Relaxed surfaces of N5Hf3Sc3Hg2Pb (P3m1)

Miller indices refer to the conventional cell with roughly a = 3.2 Å, c = 23.6 Å. A slab's termination, or an adsorbate's site, needn't be the most stable one. Unless it was free, the lattice is the bulk crystal's, which may come from another functional.

A (0001) slab (3 Hf, 2 Hg, 5 N, 1 Pb and 3 Sc atoms), relaxed in r2SCAN with the first 9 atoms held:
14
Lattice="3.2208 0 0 -1.6104 2.7893 0 0 0 35.561" pbc="T T F"
Hf 0 0 12.583
N 0 1.86 13.883
Sc 1.61 0.93 15.168
N 0 0 16.517
Hf 0 1.86 17.784
N 1.61 0.93 19.025
Sc 0 0 20.412
N 0 1.86 21.675
Hf 1.61 0.93 22.916
Pb 0 0 7.39
Sc 0 1.86 10.075
N 1.61 0.93 11.308
Hg 0 0 25.27
Hg 0 0 28.174

A (01-13) slab (12 Hf, 8 Hg, 20 N, 4 Pb and 12 Sc atoms), relaxed in r2SCAN with the first 25 atoms held:
56
Lattice="3.2208 0 0 -1.6104 25.0271 0 0 0 27.4459" pbc="T T F"
N 1.61 5.182 11.511
N 1.61 21.932 11.488
Sc 0 23.455 11.934
Hf 0 6.662 11.972
Hg 1.61 9.196 12.06
N 0 0.01 12.359
Pb 0 15.606 12.745
Hf 1.61 1.515 12.812
Sc 1.61 18.353 12.757
N 0 19.822 13.223
N 0 2.995 13.273
Sc 1.61 4.613 13.686
Hf 1.61 21.329 13.675
Hg 0 12.755 13.757
N 0 6.114 14.14
N 0 22.865 14.116
Hf 1.61 7.595 14.601
Sc 1.61 24.388 14.563
Hg 0 10.129 14.688
N 1.61 0.943 14.988
Hf 0 2.447 15.441
Pb 1.61 16.539 15.374
Sc 0 19.285 15.386
N 1.61 3.928 15.902
N 1.61 20.754 15.852
Sc 1.61 16.858 7.44
N 0 18.161 7.895
Hf 1.61 19.583 8.579
N 0 21.095 8.901
Sc 1.61 22.556 9.413
Pb 1.61 14.64 9.608
N 0 24.165 9.791
Sc 0 17.404 10.102
Hf 0 0.563 10.321
N 1.61 2.075 10.648
N 1.61 18.913 10.589
Hg 1.61 11.819 10.961
Hf 0 20.41 11.096
Sc 0 3.642 11.178
Hf 0 22.299 16.169
Sc 0 5.558 16.268
Hg 1.61 13.757 16.582
N 1.61 23.744 16.718
N 1.61 7.006 16.751
Sc 1.61 0.285 17.07
Hf 0 8.516 17.207
Hg 1.61 11.08 17.392
N 0 1.851 17.582
Hf 1.61 3.389 17.932
Pb 0 17.258 18.194
N 0 4.779 18.459
Sc 1.61 6.344 18.824
Hg 0 14.413 19.424
N 0 7.85 19.456
Hf 1.61 9.206 19.729
Hg 0 11.668 20.317

A (01-12) slab (12 Hf, 8 Hg, 20 N, 4 Pb and 12 Sc atoms), relaxed in r2SCAN with the first 31 atoms held:
56
Lattice="3.2208 0 0 0 24.2374 0 0 0 29.5996" pbc="T T F"
N 0 2.879 11.776
N 1.61 21.898 12.055
Sc 1.61 4.443 12.361
Pb 0 15.473 12.619
Sc 0 23.363 12.663
Sc 1.61 18.201 12.929
N 0 5.886 12.975
N 1.61 0.652 13.258
Hg 0 12.528 13.315
Hf 1.61 7.307 13.595
N 0 19.612 13.551
Hf 0 2.099 13.871
Hg 0 9.817 13.956
Hf 1.61 21.061 14.163
N 1.61 3.521 14.49
N 0 22.54 14.769
Sc 0 5.085 15.076
Pb 1.61 16.115 15.333
Sc 1.61 24.005 15.378
Sc 0 18.843 15.643
N 1.61 6.528 15.69
N 0 1.294 15.972
Hg 1.61 13.17 16.03
Hf 0 7.949 16.309
N 1.61 20.254 16.265
Hf 1.61 2.741 16.585
Hg 1.61 10.459 16.671
Hf 0 21.703 16.878
N 0 4.163 17.205
N 1.61 23.182 17.483
Sc 1.61 5.727 17.79
Sc 1.61 17.323 7.467
N 0 18.57 8.063
Hf 1.61 19.903 8.908
Pb 1.61 14.892 9.406
N 0 21.365 9.388
Sc 1.61 22.748 10.059
Sc 0 17.574 10.166
N 0 0.065 10.613
N 1.61 19.003 10.831
Hf 1.61 1.417 11.291
Hf 0 20.432 11.498
Sc 0 0.422 17.976
Pb 0 16.754 18.193
N 0 7.125 18.396
N 1.61 1.922 18.652
Hf 1.61 8.571 19.01
Hg 0 13.905 19.076
Hf 0 3.399 19.167
Hg 0 11.137 19.576
N 1.61 4.715 19.849
Sc 0 6.232 20.382
N 1.61 7.64 21.171
Hf 0 8.951 21.592
Hg 1.61 13.883 21.924
Hg 1.61 11.106 22.791

A (01-13) slab (12 Hf, 8 Hg, 20 N, 4 Pb and 12 Sc atoms), relaxed in r2SCAN with the first 21 atoms held:
56
Lattice="3.2208 0 0 -1.6104 25.0271 0 0 0 25.2156" pbc="T T F"
N 1.61 3.928 11.043
N 1.61 20.754 10.992
Hf 0 22.262 11.444
Sc 0 5.546 11.455
Hg 1.61 13.687 11.527
N 1.61 7.047 11.909
N 1.61 23.798 11.886
Sc 1.61 0.293 12.332
Hf 0 8.528 12.371
Hg 1.61 11.061 12.458
N 0 1.875 12.757
Pb 0 17.471 13.144
Hf 1.61 3.38 13.21
Sc 1.61 20.218 13.156
N 0 21.687 13.621
N 0 4.86 13.672
Sc 1.61 6.478 14.084
Hf 1.61 23.194 14.073
Hg 0 14.62 14.155
N 0 7.98 14.538
N 0 24.73 14.515
Pb 0 15.698 7.397
N 0 0.323 7.732
Sc 1.61 18.496 7.859
Hf 1.61 1.5 8.051
N 0 19.855 8.327
N 0 3.156 8.527
Hg 0 12.789 8.631
Sc 1.61 4.578 8.949
Hf 1.61 21.291 8.952
N 0 6.195 9.304
N 0 22.784 9.299
Sc 1.61 24.327 9.529
Hg 0 10.069 9.57
Hf 1.61 7.553 9.789
N 1.61 0.977 10.119
Pb 1.61 16.428 10.202
Sc 0 19.192 10.546
Hf 0 2.456 10.629
Sc 0 1.278 14.894
Hf 1.61 9.473 14.972
Hg 0 12.027 15.114
N 1.61 2.793 15.37
Hf 0 4.4 15.832
Sc 0 21.219 15.832
Pb 1.61 18.463 15.992
N 1.61 5.794 16.232
N 1.61 22.647 16.273
Hf 0 24.172 16.54
Sc 0 7.363 16.618
N 0 0.607 17.079
Hg 1.61 15.478 17.094
N 1.61 8.868 17.221
Sc 1.61 2.045 17.402
Hf 0 10.239 17.465
Hg 1.61 12.722 17.966
